Relaxed structures from a DFT study of an O vacancy in a stack of orthorhombic Hf0.5Zr0.5O2 between W(001) electrodes with 6.0 more O per nm²

They can include metastable forms and reference structures, such as a clean host or a free molecule. Learned potentials proposed many of the starting structures, and made any amorphous part.

A periodic cell (Hf30O135W78Zr30), relaxed in HSE06:
273
Lattice="11.3919 0 0 0.3881 11.6729 0 0.3466 0.543 26.3883" pbc="T T T"
W 9.306 4.973 0.011
W 6.726 6.905 0.049
W 4.109 8.774 0.046
W 8.521 9.474 0.026
W 3.001 1.563 0.112
W 0.457 3.236 0.087
W 2.303 5.953 0.082
W 9.983 0.444 0.154
W 7.061 4.608 1.544
W 6.315 9.175 1.549
W 7.764 0.112 1.59
W 0.765 0.978 1.592
W 5.212 2.013 1.571
W 9.588 2.737 1.604
W 2.648 3.78 1.589
W 11.435 5.457 1.602
W 4.481 6.505 1.571
W 8.927 7.238 1.576
W 1.929 8.238 1.563
W 10.713 9.904 1.58
W 3.769 10.991 1.581
W 9.968 0.549 3.219
W 3.013 1.504 3.207
W 7.411 2.37 3.179
W 0.423 3.245 3.212
W 4.854 4.197 3.163
W 9.243 5.034 3.176
W 2.267 5.976 3.187
W 6.699 6.875 3.152
W 11.092 7.737 3.175
W 4.128 8.697 3.169
W 8.538 9.549 3.168
W 1.55 10.46 3.179
W 5.963 11.386 3.165
W 4.479 6.424 4.637
W 0.799 1.03 4.727
W 5.225 1.934 4.731
W 9.609 2.805 4.733
W 2.637 3.723 4.67
W 7.043 4.602 4.7
W 11.436 5.504 4.716
W 8.877 7.306 4.685
W 1.909 8.217 4.674
W 6.326 9.115 4.678
W 10.734 10.008 4.7
W 3.771 10.927 4.676
W 7.772 0.12 4.758
W 9.939 0.637 6.347
W 3.035 1.438 6.338
W 7.393 2.365 6.343
W 4.831 4.189 6.309
W 9.221 5.044 6.293
W 2.262 5.974 6.283
W 6.65 6.84 6.262
W 11.064 7.766 6.267
W 4.1 8.654 6.297
W 8.586 9.574 6.306
W 1.592 10.462 6.298
W 5.968 11.298 6.315
W 0.44 3.304 6.362
W 4.431 6.447 7.642
W 2.661 3.73 7.667
W 3.776 10.818 7.742
W 0.748 0.989 7.82
W 8.74 7.23 7.813
W 1.692 8.035 7.818
W 6.404 9.125 7.787
W 10.821 10.116 7.778
W 5.408 1.835 7.924
W 9.656 2.963 7.936
W 7.103 4.659 7.891
W 11.316 5.772 7.952
W 8.165 11.518 8.138
O 6.194 0.729 9.317
O 8.387 3.862 9.338
O 9.874 6.396 9.282
O 11.798 11.428 9.334
O 1.656 1.727 9.516
O 2.745 4.208 9.511
O 4.234 6.67 9.549
O 10.619 9.079 9.469
O 5.523 9.25 9.508
O 8.853 1.006 9.589
O 7.787 7.811 9.551
O 6.334 5.202 9.745
O 3.343 10.613 9.661
O 10.647 2.982 9.833
O 1.778 8.176 9.812
O 4.88 2.82 9.865
O 0.62 5.538 9.922
O 8.231 10.454 9.967
Zr 3.687 8.49 10.427
Zr 8.126 5.884 10.451
Zr 10.163 10.816 10.533
Zr 1.055 3.643 10.587
Zr 4.435 4.84 10.567
Zr 11.331 7.409 10.561
Zr 2.12 11.829 10.768
Zr 8.897 2.471 10.91
Zr 7.029 9.139 10.96
Zr 5.265 1.287 11.079
O 7.099 1.888 11.878
O 8.251 4.326 11.933
O 9.788 6.478 11.874
O 3.676 6.672 11.898
O 5.179 8.767 11.941
O 10.621 9.029 11.934
O 6.23 11.12 11.906
O 0.606 11.182 11.932
O 3.431 0.506 12.036
O 1.248 1.91 12.021
O 2.873 4.105 11.959
O 7.291 7.256 12.103
O 2.782 9.644 12.173
O 9.243 0.346 12.27
O 5.585 5.016 12.383
O 1.073 7.358 12.429
O 0.464 4.636 12.451
O 10.058 2.706 12.593
O 8.159 9.687 12.61
O 4.877 2.46 12.735
Hf 2.137 5.756 13.132
Hf 5.355 6.964 13.135
Hf 4.563 10.39 13.148
Hf 9.969 4.703 13.203
Hf 9.171 8.021 13.201
Hf 0.932 9.335 13.161
Hf 7.836 11.671 13.213
Hf 11.071 1.066 13.287
Hf 2.908 2.407 13.268
Hf 6.618 3.497 13.267
O 7.239 1.718 14.442
O 3.671 6.503 14.448
O 5.128 8.707 14.402
O 6.057 11.218 14.431
O 1.215 1.833 14.537
O 2.745 4.037 14.526
O 8.164 4.22 14.484
O 9.666 6.354 14.465
O 10.592 8.819 14.484
O 0.637 11.01 14.452
O 3.359 10.478 14.828
O 6.122 6.077 14.89
O 7.9 8.093 14.905
O 1.653 8.415 14.928
O 9.919 1.104 15.016
O 3.655 1.4 14.97
O 10.597 3.78 15.029
O 0.996 5.786 14.954
O 8.508 10.802 14.988
O 5.522 3.485 15.082
Zr 5.545 1.433 15.736
Zr 7.966 6.112 15.747
Zr 3.503 8.427 15.731
Zr 6.868 9.645 15.723
Zr 8.889 2.683 15.76
Zr 1.059 3.787 15.813
Zr 4.395 5.012 15.785
Zr 11.355 7.304 15.767
Zr 10.357 10.744 15.815
Zr 2.374 11.974 15.803
O 7.358 1.948 17.013
O 8.26 4.455 17.032
O 9.78 6.625 17.018
O 3.795 6.792 17.035
O 5.311 8.963 16.988
O 10.707 9.087 17.045
O 0.81 11.3 17.008
O 6.284 11.405 16.986
O 1.376 2.116 17.089
O 2.896 4.296 17.105
O 2.866 9.503 17.42
O 3.187 0.393 17.517
O 4.922 2.419 17.524
O 10.068 2.727 17.52
O 0.44 4.808 17.53
O 5.626 5.097 17.493
O 7.34 7.206 17.464
O 1.142 7.388 17.502
O 9.781 11.75 17.552
Hf 11.142 1.167 18.31
Hf 6.64 3.5 18.27
Hf 9.932 4.744 18.298
Hf 5.465 7.076 18.31
Hf 9.066 8.177 18.263
Hf 1.004 9.412 18.268
Hf 4.62 10.474 18.275
Hf 7.894 11.763 18.272
Hf 3.046 2.415 18.353
Hf 2.149 5.824 18.371
O 5.138 8.733 19.55
O 0.683 11.06 19.516
O 6.127 11.217 19.531
O 7.247 1.743 19.564
O 1.258 1.836 19.647
O 8.176 4.202 19.566
O 9.634 6.413 19.562
O 3.698 6.499 19.625
O 10.595 8.886 19.553
O 2.691 4.033 19.683
O 9.955 1.169 20.02
O 5.44 3.505 19.966
O 10.645 3.793 20.009
O 6.144 6.115 20.021
O 7.887 8.173 19.986
O 1.676 8.43 19.956
O 3.411 10.475 19.998
O 8.566 10.765 19.959
O 3.723 1.417 20.056
O 0.975 5.821 20.091
Zr 5.6 1.448 20.813
Zr 11.322 7.389 20.83
Zr 10.406 10.804 20.779
Zr 8.935 2.708 20.852
Zr 4.436 4.965 20.914
Zr 7.967 6.164 20.868
Zr 3.48 8.477 20.87
Zr 6.88 9.707 20.856
Zr 2.441 11.996 20.864
Zr 1.018 3.798 20.993
O 0.838 11.255 22.029
O 8.283 4.49 22.133
O 9.829 6.67 22.149
O 5.326 9.004 22.119
O 10.709 9.193 22.118
O 6.256 11.488 22.08
O 7.429 1.978 22.19
O 3.781 6.837 22.239
O 1.426 2.103 22.297
O 2.925 4.33 22.326
O 4.997 2.602 22.415
O 10.312 2.909 22.425
O 1.235 7.595 22.434
O 5.756 5.181 22.482
O 2.874 9.572 22.532
O 8.149 9.844 22.507
O 9.831 11.98 22.468
O 0.498 5.009 22.632
O 7.387 7.293 22.554
O 3.656 12.119 22.58
Hf 11.11 1.162 23.234
Hf 0.969 9.571 23.339
Hf 3.247 2.39 23.39
Hf 6.677 3.556 23.384
Hf 9.952 4.826 23.375
Hf 2.15 6.067 23.356
Hf 5.544 7.114 23.375
Hf 9.14 8.242 23.444
Hf 4.627 10.484 23.427
Hf 7.915 11.792 23.396
O 10.834 8.78 24.612
O 6.247 11.064 24.59
O 0.954 11.312 24.557
O 5.213 3.82 24.749
O 8.298 3.879 24.689
O 9.357 6.377 24.651
O 5.005 8.642 24.655
O 3.629 5.935 24.846
O 9.082 11.012 24.849
O 4.137 1.336 24.935
O 6.992 1.664 24.878
O 10.249 1.79 24.888
O 2.087 2.986 25.02
O 6.322 6.247 25.038
O 1.471 7.251 25.012
O 11.029 4.545 25.102
O 7.966 8.622 25.082
O 3.269 10.324 25.062
W 5.201 4.88 26.306
W 6.278 12.068 26.286
W 7.769 2.904 26.366
W 11.581 8.224 26.383
W 1.901 10.895 26.377

A periodic cell (Hf30O135W78Zr30), relaxed in HSE06:
273
Lattice="11.3919 0 0 0.3881 11.6729 0 0.3466 0.543 26.3883" pbc="T T T"
W 7.355 2.457 0.031
W 9.789 0.404 0.111
W 2.875 1.458 0.144
W 0.393 3.174 0.089
W 2.2 5.857 0.125
W 6.603 6.825 0.076
W 3.917 8.772 0.055
W 1.407 10.405 0.057
W 7.646 0.035 1.533
W 8.813 7.203 1.538
W 6.176 9.103 1.55
W 10.586 9.853 1.505
W 0.657 0.926 1.587
W 5.125 1.924 1.557
W 9.508 2.658 1.6
W 2.567 3.687 1.613
W 6.959 4.571 1.572
W 11.329 5.351 1.619
W 4.391 6.441 1.581
W 1.756 8.115 1.566
W 3.606 10.882 1.61
W 10.973 7.664 3.15
W 8.412 9.484 3.144
W 9.849 0.478 3.201
W 2.903 1.419 3.208
W 7.307 2.296 3.172
W 0.325 3.177 3.219
W 4.757 4.122 3.161
W 9.14 4.969 3.167
W 2.159 5.897 3.192
W 6.587 6.806 3.161
W 4 8.609 3.176
W 1.412 10.372 3.177
W 5.847 11.313 3.17
W 4.373 6.34 4.647
W 0.693 0.951 4.714
W 5.129 1.857 4.729
W 9.509 2.736 4.726
W 2.544 3.641 4.68
W 6.945 4.53 4.7
W 11.34 5.431 4.721
W 8.776 7.239 4.667
W 1.796 8.137 4.674
W 6.218 9.038 4.676
W 10.618 9.934 4.662
W 3.662 10.841 4.674
W 8.053 11.726 4.737
W 9.84 0.567 6.336
W 2.948 1.352 6.331
W 7.295 2.298 6.339
W 4.73 4.108 6.312
W 9.125 4.973 6.285
W 2.155 5.886 6.291
W 6.55 6.764 6.264
W 10.967 7.704 6.257
W 3.999 8.569 6.299
W 8.484 9.512 6.309
W 1.493 10.381 6.286
W 5.872 11.211 6.325
W 0.346 3.235 6.355
W 4.335 6.366 7.647
W 2.57 3.623 7.696
W 3.685 10.749 7.733
W 0.655 0.913 7.789
W 8.66 7.16 7.801
W 1.614 7.955 7.814
W 6.319 9.017 7.783
W 10.724 10.035 7.753
W 5.31 1.764 7.921
W 9.589 2.89 7.936
W 7.037 4.599 7.9
W 11.218 5.728 7.953
W 8.099 11.486 8.12
O 6.149 0.687 9.312
O 8.326 3.819 9.342
O 9.798 6.37 9.291
O 11.748 11.409 9.319
O 1.601 1.732 9.468
O 2.687 4.182 9.519
O 7.7 7.783 9.514
O 10.572 9.042 9.466
O 5.454 9.208 9.523
O 8.806 0.994 9.567
O 4.18 6.607 9.553
O 3.272 10.562 9.65
O 4.83 2.768 9.841
O 10.602 2.958 9.818
O 6.288 5.159 9.754
O 1.734 8.12 9.802
O 0.545 5.504 9.917
O 8.193 10.429 9.955
Zr 3.645 8.431 10.436
Zr 8.067 5.857 10.467
Zr 10.126 10.792 10.519
Zr 0.994 3.631 10.601
Zr 4.395 4.781 10.578
Zr 11.284 7.374 10.564
Zr 2.093 11.835 10.718
Zr 8.861 2.452 10.908
Zr 6.993 9.12 10.948
Zr 5.27 1.26 11.09
O 7.093 1.857 11.923
O 9.756 6.454 11.895
O 3.653 6.656 11.908
O 10.596 9.013 11.934
O 6.232 11.109 11.935
O 0.601 11.167 11.896
O 3.422 0.464 11.996
O 1.255 1.9 12.002
O 2.839 4.11 11.972
O 8.225 4.303 11.952
O 5.154 8.749 11.956
O 7.259 7.231 12.067
O 2.76 9.592 12.167
O 9.222 0.304 12.257
O 5.571 4.989 12.378
O 1.046 7.329 12.416
O 10.069 2.686 12.547
O 0.434 4.628 12.459
O 8.128 9.649 12.61
O 4.842 2.481 12.676
Hf 5.345 6.924 13.122
Hf 0.917 9.302 13.141
Hf 4.515 10.386 13.1
Hf 11.083 1.049 13.248
Hf 9.937 4.668 13.231
Hf 2.108 5.74 13.152
Hf 9.149 7.992 13.211
Hf 2.896 2.408 13.268
Hf 6.596 3.464 13.305
Hf 7.853 11.632 13.265
O 5.125 8.678 14.429
O 0.635 10.984 14.413
O 6.025 11.131 14.44
O 7.163 1.636 14.502
O 1.226 1.773 14.537
O 2.71 4.01 14.547
O 8.174 4.114 14.516
O 9.602 6.32 14.508
O 3.673 6.469 14.46
O 10.588 8.773 14.494
O 6.156 6.025 14.831
O 7.834 8.061 14.849
O 3.344 10.448 14.788
O 9.865 1.064 14.898
O 3.699 1.361 14.89
O 1.641 8.394 14.91
O 10.628 3.726 15.007
O 0.96 5.773 14.958
O 8.505 10.656 15.04
O 5.476 3.443 15.069
Zr 6.716 9.569 15.579
Zr 5.508 1.417 15.836
Zr 8.938 2.629 15.801
Zr 4.425 5.013 15.79
Zr 7.932 6.126 15.828
Zr 11.339 7.274 15.795
Zr 3.448 8.435 15.774
Zr 10.42 10.751 15.759
Zr 2.443 11.958 15.803
Zr 1.054 3.761 15.86
O 5.305 9.007 16.995
O 0.845 11.293 16.991
O 6.574 11.28 17.018
O 7.377 2.038 17.069
O 1.478 2.081 17.106
O 2.964 4.321 17.139
O 8.346 4.474 17.069
O 9.828 6.588 17.089
O 3.847 6.814 17.06
O 10.591 9.124 17.113
O 3.456 0.412 17.349
O 5.822 5.206 17.36
O 7.403 7.499 17.39
O 2.864 9.573 17.394
O 9.747 11.836 17.356
O 4.968 2.501 17.505
O 10.199 2.717 17.469
O 0.502 4.821 17.538
O 1.193 7.41 17.459
Hf 6.704 3.586 18.309
Hf 9.999 4.703 18.334
Hf 5.511 7.108 18.343
Hf 1.003 9.393 18.299
Hf 4.691 10.506 18.314
Hf 11.199 1.105 18.353
Hf 3.099 2.434 18.396
Hf 2.217 5.847 18.395
Hf 7.996 11.957 18.371
Hf 9.201 8.03 18.517
O 8.747 10.418 19.457
O 11.841 10.957 19.467
O 8.295 4.057 19.601
O 9.523 6.32 19.595
O 3.833 6.364 19.607
O 5.115 8.729 19.598
O 6.225 11.191 19.567
O 1.357 1.639 19.663
O 7.215 1.775 19.652
O 2.648 3.986 19.709
O 10.778 8.628 19.656
O 9.762 1.131 19.846
O 5.403 3.549 19.863
O 6.297 6.009 19.886
O 1.885 8.42 19.914
O 3.402 10.57 19.901
O 3.874 1.404 19.984
O 10.804 3.715 19.988
O 7.789 8.121 19.977
O 1.02 5.869 20.074
Zr 10.306 10.807 20.848
Zr 9.077 2.713 20.938
Zr 7.014 9.793 20.922
Zr 5.654 1.523 20.98
Zr 4.621 4.976 20.965
Zr 7.947 6.258 21.01
Zr 3.544 8.693 20.99
Zr 1.1 3.881 21.078
Zr 11.632 7.443 21.075
Zr 2.734 12.075 21.069
O 8.722 9.845 22.002
O 6.979 11.686 21.987
O 11.102 9.349 22.125
O 0.894 11.552 22.063
O 8.545 4.667 22.225
O 9.955 6.947 22.189
O 5.439 9.345 22.213
O 9.516 0.625 22.317
O 7.547 2.344 22.274
O 5.114 3.015 22.277
O 4.062 7.003 22.276
O 3.914 0.719 22.444
O 1.723 2.197 22.365
O 10.638 3.119 22.42
O 3.019 4.51 22.37
O 6.094 5.444 22.375
O 2.999 10.171 22.372
O 0.635 5.41 22.542
O 7.53 7.615 22.546
O 1.747 7.924 22.468
Hf 11.195 1.354 23.293
Hf 10.162 5.114 23.367
Hf 2.392 6.216 23.384
Hf 5.753 7.36 23.391
Hf 1.201 9.885 23.385
Hf 3.524 2.592 23.494
Hf 6.814 3.81 23.509
Hf 9.313 8.561 23.518
Hf 7.809 0.493 23.634
Hf 4.656 10.69 23.774
O 9.126 10.54 24.518
O 6.495 11.219 24.488
O 4.983 3.792 24.601
O 11.175 8.857 24.572
O 9.704 1.482 24.713
O 7.02 2.039 24.739
O 9.684 6.567 24.71
O 4.974 8.735 24.659
O 0.916 11.572 24.653
O 4.06 1.075 24.944
O 8.379 4.243 24.891
O 3.649 5.901 24.949
O 2.1 2.906 25.037
O 11.05 4.359 25.027
O 6.28 6.191 24.983
O 1.363 6.959 25.025
O 7.855 8.502 25.042
O 2.95 10.143 24.963
W 5.096 4.825 26.285
W 11.43 8.039 26.34
W 5.969 11.855 26.324
W 9.526 5.44 26.357
W 8.664 9.916 26.365

A periodic cell (Hf30O136W78Zr30), relaxed in HSE06:
274
Lattice="11.3919 0 0 0.3881 11.6729 0 0.3466 0.543 26.3883" pbc="T T T"
W 9.3 4.964 0.01
W 11.199 7.646 0.002
W 4.1 8.765 0.046
W 8.514 9.471 0.028
W 1.559 10.384 -0.002
W 2.998 1.552 0.111
W 0.452 3.225 0.086
W 2.3 5.949 0.082
W 6.719 6.899 0.05
W 9.966 0.438 0.152
W 7.056 4.602 1.544
W 7.758 0.104 1.591
W 0.759 0.969 1.588
W 5.207 2.008 1.571
W 9.583 2.727 1.603
W 2.645 3.776 1.587
W 11.429 5.444 1.603
W 4.476 6.499 1.572
W 8.924 7.232 1.576
W 1.918 8.234 1.555
W 6.308 9.168 1.55
W 10.712 9.894 1.569
W 3.764 10.985 1.581
W 9.963 0.542 3.218
W 3.008 1.497 3.205
W 7.407 2.365 3.18
W 0.419 3.238 3.212
W 4.849 4.19 3.163
W 9.238 5.027 3.175
W 2.261 5.97 3.185
W 6.693 6.868 3.154
W 11.087 7.729 3.176
W 4.123 8.69 3.169
W 8.533 9.542 3.169
W 1.545 10.453 3.177
W 5.96 11.378 3.168
W 4.475 6.418 4.638
W 0.796 1.023 4.721
W 5.221 1.928 4.731
W 9.605 2.799 4.732
W 2.633 3.718 4.668
W 7.038 4.596 4.699
W 11.432 5.499 4.715
W 8.873 7.299 4.685
W 1.903 8.212 4.67
W 6.322 9.109 4.678
W 10.73 10.001 4.695
W 3.768 10.92 4.673
W 7.767 0.115 4.756
W 9.936 0.632 6.345
W 3.032 1.432 6.334
W 7.389 2.361 6.343
W 4.825 4.183 6.309
W 9.216 5.038 6.292
W 2.256 5.965 6.282
W 6.645 6.834 6.263
W 11.062 7.762 6.268
W 4.097 8.649 6.297
W 8.58 9.572 6.311
W 1.59 10.456 6.293
W 5.963 11.289 6.318
W 0.437 3.297 6.361
W 4.423 6.442 7.639
W 2.658 3.721 7.668
W 3.772 10.823 7.739
W 0.747 0.982 7.81
W 8.742 7.227 7.811
W 1.694 8.031 7.815
W 6.393 9.106 7.779
W 10.819 10.113 7.773
W 5.413 1.832 7.928
W 9.655 2.955 7.933
W 7.1 4.655 7.889
W 11.309 5.772 7.949
W 8.182 11.535 8.133
O 6.208 0.741 9.321
O 8.383 3.86 9.338
O 9.874 6.397 9.282
O 11.803 11.43 9.329
O 1.657 1.737 9.506
O 2.746 4.214 9.509
O 4.233 6.672 9.548
O 7.785 7.812 9.548
O 10.62 9.08 9.465
O 5.522 9.251 9.507
O 8.865 1.011 9.589
O 6.333 5.204 9.745
O 3.346 10.617 9.661
O 10.649 2.991 9.826
O 1.779 8.181 9.808
O 4.878 2.824 9.869
O 0.622 5.545 9.92
O 8.233 10.457 9.96
Zr 8.125 5.888 10.449
Zr 3.69 8.49 10.426
Zr 10.167 10.819 10.527
Zr 1.055 3.652 10.582
Zr 4.436 4.844 10.566
Zr 11.33 7.414 10.559
Zr 2.125 11.84 10.755
Zr 8.898 2.483 10.906
Zr 7.031 9.146 10.954
Zr 5.275 1.294 11.081
O 7.107 1.895 11.88
O 8.254 4.334 11.934
O 9.788 6.488 11.875
O 3.68 6.679 11.899
O 5.182 8.774 11.943
O 10.621 9.034 11.929
O 6.236 11.129 11.91
O 0.615 11.188 11.924
O 3.435 0.512 12.033
O 1.254 1.921 12.011
O 2.876 4.114 11.959
O 7.293 7.263 12.104
O 2.79 9.645 12.177
O 9.252 0.349 12.269
O 5.588 5.024 12.384
O 1.077 7.365 12.424
O 0.466 4.646 12.451
O 10.065 2.718 12.582
O 8.156 9.691 12.612
O 4.882 2.465 12.737
Hf 2.14 5.764 13.133
Hf 5.361 6.969 13.137
Hf 4.565 10.4 13.14
Hf 9.971 4.713 13.205
Hf 9.166 8.028 13.203
Hf 0.937 9.335 13.15
Hf 7.853 11.674 13.22
Hf 11.081 1.083 13.269
Hf 2.911 2.418 13.263
Hf 6.622 3.505 13.268
O 7.245 1.724 14.441
O 3.674 6.522 14.448
O 5.155 8.724 14.409
O 0.659 11.026 14.441
O 6.071 11.215 14.43
O 1.22 1.847 14.527
O 2.749 4.047 14.524
O 8.168 4.224 14.484
O 9.665 6.368 14.464
O 10.597 8.838 14.471
O 3.373 10.482 14.832
O 6.119 6.08 14.894
O 7.889 8.1 14.923
O 1.653 8.426 14.924
O 9.935 1.115 15
O 3.656 1.404 14.965
O 10.594 3.787 15.028
O 0.996 5.796 14.953
O 8.53 10.803 14.994
O 5.525 3.495 15.082
Zr 5.542 1.447 15.736
Zr 3.506 8.429 15.731
Zr 6.839 9.658 15.715
Zr 8.887 2.682 15.762
Zr 1.057 3.795 15.812
Zr 4.39 5.016 15.788
Zr 7.963 6.106 15.754
Zr 11.349 7.316 15.765
Zr 10.409 10.767 15.782
Zr 2.381 11.985 15.796
O 7.352 1.931 17.009
O 8.25 4.438 17.028
O 9.78 6.617 17.015
O 3.788 6.79 17.034
O 5.309 8.952 16.984
O 10.714 9.099 17.016
O 0.815 11.302 16.997
O 6.209 11.435 16.985
O 1.366 2.121 17.081
O 2.884 4.297 17.102
O 2.862 9.495 17.421
O 3.154 0.394 17.53
O 4.91 2.421 17.52
O 10.066 2.733 17.518
O 0.434 4.807 17.533
O 5.596 5.076 17.506
O 7.335 7.116 17.498
O 1.132 7.387 17.502
O 8.028 9.725 17.463
O 9.796 11.774 17.532
Hf 11.134 1.168 18.303
Hf 6.634 3.486 18.271
Hf 9.924 4.742 18.297
Hf 5.459 7.061 18.315
Hf 9.051 8.153 18.282
Hf 0.994 9.411 18.262
Hf 4.607 10.476 18.273
Hf 7.887 11.733 18.252
Hf 3.035 2.415 18.352
Hf 2.141 5.823 18.37
O 5.131 8.727 19.546
O 10.587 8.884 19.543
O 0.679 11.059 19.509
O 6.127 11.197 19.526
O 7.243 1.731 19.553
O 1.255 1.839 19.645
O 8.167 4.198 19.566
O 9.63 6.407 19.569
O 3.688 6.495 19.626
O 2.688 4.031 19.684
O 9.958 1.17 20.021
O 5.441 3.496 19.973
O 10.637 3.793 20.009
O 6.128 6.109 20.037
O 7.879 8.164 20.014
O 1.667 8.428 19.956
O 3.406 10.471 20.002
O 8.554 10.783 19.987
O 3.721 1.411 20.053
O 0.969 5.818 20.093
Zr 5.601 1.44 20.807
Zr 8.927 2.703 20.847
Zr 11.314 7.385 20.827
Zr 10.399 10.807 20.773
Zr 4.43 4.958 20.914
Zr 7.955 6.158 20.876
Zr 3.476 8.472 20.864
Zr 6.874 9.706 20.875
Zr 2.436 11.997 20.859
Zr 1.012 3.793 20.99
O 0.835 11.251 22.028
O 8.277 4.482 22.137
O 5.317 8.998 22.123
O 10.698 9.19 22.112
O 6.25 11.485 22.083
O 7.425 1.972 22.186
O 9.823 6.663 22.151
O 3.772 6.831 22.237
O 1.421 2.098 22.293
O 2.92 4.322 22.328
O 4.995 2.591 22.417
O 10.306 2.902 22.423
O 1.222 7.59 22.438
O 5.748 5.171 22.487
O 2.867 9.562 22.535
O 8.139 9.838 22.524
O 9.829 11.973 22.472
O 0.492 5.001 22.631
O 7.379 7.283 22.567
O 3.647 12.112 22.58
Hf 11.106 1.159 23.233
Hf 0.96 9.567 23.324
Hf 3.242 2.384 23.387
Hf 6.671 3.549 23.384
Hf 9.948 4.818 23.375
Hf 2.142 6.06 23.356
Hf 5.532 7.105 23.381
Hf 9.134 8.232 23.447
Hf 4.617 10.48 23.433
Hf 7.912 11.788 23.398
O 10.837 8.773 24.615
O 6.245 11.056 24.591
O 0.956 11.302 24.565
O 8.293 3.878 24.695
O 9.357 6.372 24.652
O 5.004 8.634 24.659
O 5.21 3.813 24.753
O 3.628 5.936 24.841
O 4.135 1.328 24.934
O 6.991 1.658 24.878
O 10.238 1.782 24.885
O 9.082 11.012 24.855
O 2.081 2.977 25.018
O 6.32 6.241 25.04
O 1.45 7.22 25.017
O 11.022 4.534 25.102
O 7.965 8.618 25.086
O 3.269 10.316 25.067
W 5.199 4.874 26.309
W 6.273 12.061 26.287
W 7.764 2.898 26.368
